Relaxed structures: Pmn21 AgCu2PS4(010) on Pnma SrV2O6(100)

2 cells of AgCu2PS4(010) on 2 of SrV2O6(100), with [100] along [010]; the film is strained by +2.0% and −3.8% in the plane and +1.5% along its normal. The learned potential PET-MAD placed the film on the substrate, for up to three pairs of terminations. DFT then relaxed up to 6 Å on each side of the interface, with the rest of the substrate held and the rest of the film rigid, and the same atoms of each slab alone.

The interface (12 Ag, 24 Cu, 96 O, 12 P, 48 S, 16 Sr and 32 V atoms), relaxed in r2SCAN+rVV10:
240
Lattice="7.2916 0 0 0 12.5364 0 0 0 56" pbc="T T F"
O 2.731 7.79 7.5
O 6.376 7.79 7.5
V 2.733 8.053 9.049
V 6.379 8.053 9.049
O 2.732 9.717 9.343
O 6.378 9.717 9.343
O 0.909 7.604 9.475
O 4.555 7.604 9.475
O 2.734 0.281 10.114
O 6.38 0.281 10.114
Sr 0.91 11.001 10.439
Sr 4.555 11.001 10.439
O 2.733 7.029 10.928
O 6.379 7.029 10.928
O 2.738 2.771 11.138
O 6.384 2.771 11.138
V 0.913 7.399 11.39
V 4.559 7.399 11.39
V 2.734 1.184 11.505
V 6.38 1.184 11.505
O 0.911 0.877 12.028
O 4.557 0.877 12.028
O 0.915 8.892 11.985
O 4.561 8.892 11.985
O 2.733 11.16 12.274
O 6.379 11.16 12.274
Sr 2.733 4.689 12.749
Sr 6.379 4.689 12.749
O 0.912 6.295 12.71
O 4.558 6.295 12.71
O 2.733 1.16 13.583
O 6.379 1.16 13.583
O 0.911 3.212 13.68
O 4.557 3.212 13.68
V 0.909 1.587 13.942
V 4.555 1.587 13.942
V 2.734 10.917 13.907
V 6.379 10.917 13.907
O 2.735 9.302 14.228
O 6.381 9.302 14.228
O 0.912 11.394 14.234
O 4.557 11.394 14.234
O 2.734 5.989 14.905
O 6.38 5.989 14.905
Sr 0.911 7.787 15.176
Sr 4.557 7.787 15.176
O 0.911 1.328 15.591
O 4.557 1.328 15.591
O 2.734 11.711 15.787
O 6.38 11.711 15.787
O 2.734 3.578 16.005
O 6.38 3.578 16.005
V 0.911 11.422 16.268
V 4.557 11.422 16.268
V 2.734 5.154 16.377
V 6.38 5.154 16.377
O 0.911 9.846 16.64
O 4.557 9.846 16.64
O 0.911 5.443 16.859
O 4.557 5.443 16.859
O 2.734 7.596 17.054
O 6.38 7.596 17.054
Sr 2.734 1.518 17.469
Sr 6.38 1.518 17.469
O 0.911 12.257 17.741
O 4.557 12.257 17.741
O 2.734 5.152 18.425
O 6.38 5.152 18.425
O 0.911 3.062 18.474
O 4.557 3.062 18.474
V 2.734 7.85 18.708
V 6.38 7.85 18.708
V 0.911 4.686 18.769
V 4.557 4.686 18.769
O 2.734 9.475 19.003
O 6.38 9.475 19.003
O 0.911 7.384 19.052
O 4.557 7.384 19.052
O 2.734 0.279 19.736
O 6.38 0.279 19.736
Sr 0.911 11.018 20.008
Sr 4.557 11.018 20.008
O 0.911 4.941 20.422
O 4.557 4.941 20.422
O 2.734 7.093 20.618
O 6.38 7.093 20.618
O 2.734 2.69 20.837
O 6.38 2.69 20.837
V 0.911 7.383 21.1
V 4.557 7.383 21.1
V 2.734 1.114 21.209
V 6.38 1.114 21.209
O 0.911 8.958 21.472
O 4.557 8.958 21.472
O 0.911 0.825 21.69
O 4.557 0.825 21.69
O 2.734 11.209 21.886
O 6.38 11.209 21.886
Sr 2.734 4.75 22.301
Sr 6.38 4.75 22.301
O 0.911 6.547 22.572
O 4.557 6.547 22.572
O 2.734 1.122 23.249
O 6.38 1.132 23.257
O 0.917 3.229 23.26
O 4.55 3.228 23.259
V 2.734 10.978 23.534
V 6.378 10.976 23.535
V 0.914 1.613 23.578
V 4.555 1.612 23.578
O 2.738 9.348 23.803
O 6.374 9.347 23.805
O 0.911 11.404 23.903
O 4.556 11.411 23.903
Sr 0.913 7.902 24.666
Sr 4.551 7.893 24.678
O 2.729 6.257 24.814
O 6.381 6.286 24.813
O 0.926 1.38 25.221
O 4.54 1.381 25.221
O 2.732 3.656 25.519
O 6.377 3.668 25.464
O 2.733 11.666 25.482
O 6.379 11.675 25.473
V 0.911 11.351 25.984
V 4.556 11.351 25.984
V 2.731 5.146 26.115
V 6.377 5.148 26.088
O 0.906 9.764 26.34
O 4.561 9.764 26.34
O 0.913 5.496 26.597
O 4.549 5.5 26.594
Sr 6.379 1.482 26.985
Sr 2.733 1.47 27.059
O 0.902 12.245 27.385
O 4.564 12.245 27.385
O 6.376 4.938 27.993
O 0.89 2.835 28.091
O 4.574 2.836 28.091
O 2.731 4.928 28.068
V 0.898 4.476 28.402
V 4.564 4.476 28.402
O 0.766 4.708 29.998
O 4.683 4.709 30
S 1.025 1.661 31.367
S 4.339 1.658 31.354
S 1.036 7.897 31.437
S 4.339 7.9 31.435
Cu 0.922 3.871 31.779
Cu 4.459 3.864 31.769
S 2.679 11.352 31.846
Cu 0.969 9.995 32.157
Cu 4.392 9.999 32.154
P 2.684 0.899 32.282
S 2.696 5.099 32.422
P 2.689 7.167 32.414
Ag 6.324 0.844 32.681
Ag 6.332 7.041 32.706
S 6.333 4.562 32.851
S 6.326 10.873 32.865
S 2.69 1.303 34.348
Ag 2.682 10.302 34.315
S 2.689 7.775 34.429
Ag 2.686 3.764 34.589
P 6.33 3.994 34.834
P 6.327 10.248 34.85
S 6.332 1.93 34.986
S 6.331 8.192 35
Cu 0.883 0.774 35.637
Cu 4.492 0.774 35.648
Cu 0.916 7.043 35.627
Cu 4.457 7.044 35.638
S 0.697 4.783 35.794
S 4.673 4.781 35.799
S 0.708 11.038 35.78
S 4.655 11.035 35.786
S 1.054 1.641 37.764
S 4.345 1.636 37.778
S 1.054 7.909 37.764
S 4.345 7.904 37.778
Cu 0.843 3.904 37.904
Cu 4.53 3.908 37.914
Cu 0.843 10.172 37.904
Cu 4.53 10.176 37.914
S 2.671 5.045 38.576
S 2.671 11.313 38.576
P 2.691 0.842 38.744
P 2.691 7.11 38.744
Ag 6.35 0.763 39.058
S 6.328 4.536 39.148
Ag 6.35 7.032 39.058
S 6.328 10.805 39.148
S 2.684 1.404 40.74
S 2.684 7.672 40.74
Ag 2.707 3.897 40.836
Ag 2.707 10.165 40.836
P 6.34 3.977 41.144
P 6.34 10.246 41.144
S 6.319 1.914 41.315
S 6.319 8.182 41.315
Cu 0.887 0.773 41.972
Cu 4.488 0.773 41.983
Cu 0.887 7.042 41.972
Cu 4.488 7.041 41.983
S 0.701 4.771 42.111
S 4.705 4.779 42.125
S 0.701 11.039 42.111
S 4.705 11.047 42.125
S 1.007 1.653 44.09
S 4.366 1.657 44.095
S 1.007 7.921 44.09
S 4.366 7.925 44.095
Cu 0.812 3.924 44.259
Cu 4.569 3.931 44.273
Cu 0.812 10.192 44.259
Cu 4.569 10.199 44.273
S 2.688 5.078 44.828
S 2.688 11.346 44.828
P 2.686 0.868 45.011
P 2.686 7.136 45.011
Ag 6.334 0.812 45.543
S 6.34 4.523 45.545
Ag 6.334 7.081 45.543
S 6.34 10.791 45.545
S 2.686 1.476 46.996
S 2.686 7.744 46.996
Ag 2.696 3.995 47.126
Ag 2.696 10.263 47.126
P 6.337 4.021 47.602
P 6.337 10.29 47.602
Cu 0.768 0.604 47.705
Cu 4.607 0.606 47.706
Cu 0.768 6.872 47.705
Cu 4.607 6.874 47.706
S 6.333 1.955 48.032
S 6.333 8.223 48.032
S 0.706 4.804 48.502
S 4.678 4.808 48.504
S 0.706 11.072 48.502
S 4.678 11.076 48.504

The strained slab of Pmn21 AgCu2PS4(010) alone (12 Ag, 24 Cu, 12 P and 48 S atoms), relaxed in r2SCAN+rVV10:
96
Lattice="7.2916 0 0 0 12.5364 0 0 0 30.24" pbc="T T F"
S 1.011 1.66 6.581
S 4.348 1.657 6.582
S 1.014 7.928 6.58
S 4.35 7.926 6.58
S 2.675 5.084 7.071
S 2.676 11.353 7.071
Cu 4.388 10.006 7.35
Cu 0.963 3.738 7.354
Cu 4.387 3.738 7.351
Cu 0.964 10.007 7.353
P 2.679 0.898 7.49
P 2.681 7.166 7.49
Ag 6.327 0.824 7.913
Ag 6.328 7.093 7.912
S 6.32 4.598 8.056
S 6.321 10.866 8.056
S 2.683 1.387 9.542
Ag 2.677 3.942 9.531
S 2.683 7.655 9.542
Ag 2.677 10.211 9.53
P 6.321 3.984 10.037
P 6.321 10.251 10.037
S 6.324 1.927 10.207
S 6.324 8.194 10.207
Cu 0.907 0.768 10.805
Cu 4.452 0.767 10.817
Cu 0.908 7.036 10.805
Cu 4.452 7.036 10.817
S 0.71 4.766 10.96
S 4.641 4.763 10.966
S 0.71 11.034 10.96
S 4.642 11.031 10.966
S 1.046 1.63 12.942
S 1.046 7.899 12.942
S 4.336 1.625 12.957
S 4.336 7.893 12.957
Cu 0.834 3.893 13.082
Cu 4.522 3.897 13.092
Cu 0.834 10.162 13.082
Cu 4.522 10.165 13.092
S 2.662 5.034 13.754
S 2.662 11.303 13.754
P 2.682 0.831 13.922
P 2.682 7.099 13.922
Ag 6.342 0.753 14.236
Ag 6.342 7.021 14.236
S 6.319 4.526 14.326
S 6.319 10.794 14.326
S 2.675 1.393 15.918
S 2.675 7.661 15.918
Ag 2.699 3.886 16.014
Ag 2.699 10.154 16.014
P 6.332 3.967 16.322
P 6.332 10.235 16.322
S 6.311 1.903 16.494
S 6.311 8.171 16.494
Cu 0.878 0.762 17.151
Cu 4.48 0.762 17.161
Cu 0.878 7.031 17.151
Cu 4.48 7.03 17.161
S 0.692 4.76 17.289
S 4.697 4.768 17.303
S 0.692 11.028 17.289
S 4.697 11.036 17.303
S 0.999 1.642 19.268
S 4.357 1.646 19.273
S 0.999 7.91 19.268
S 4.357 7.914 19.273
Cu 0.804 3.913 19.437
Cu 0.804 10.182 19.437
Cu 4.561 3.92 19.451
Cu 4.561 10.188 19.451
S 2.679 5.067 20.006
S 2.679 11.336 20.006
P 2.677 0.857 20.19
P 2.677 7.126 20.19
Ag 6.325 0.802 20.721
S 6.331 4.512 20.723
Ag 6.325 7.07 20.721
S 6.331 10.78 20.723
S 2.678 1.465 22.174
S 2.678 7.733 22.174
Ag 2.687 3.984 22.304
Ag 2.687 10.252 22.304
P 6.328 4.011 22.78
P 6.328 10.279 22.78
Cu 0.76 0.593 22.883
Cu 4.598 0.595 22.884
Cu 0.76 6.861 22.883
Cu 4.598 6.864 22.884
S 6.325 1.944 23.21
S 6.325 8.213 23.21
S 0.698 4.793 23.68
S 4.669 4.797 23.682
S 0.698 11.061 23.68
S 4.669 11.065 23.682
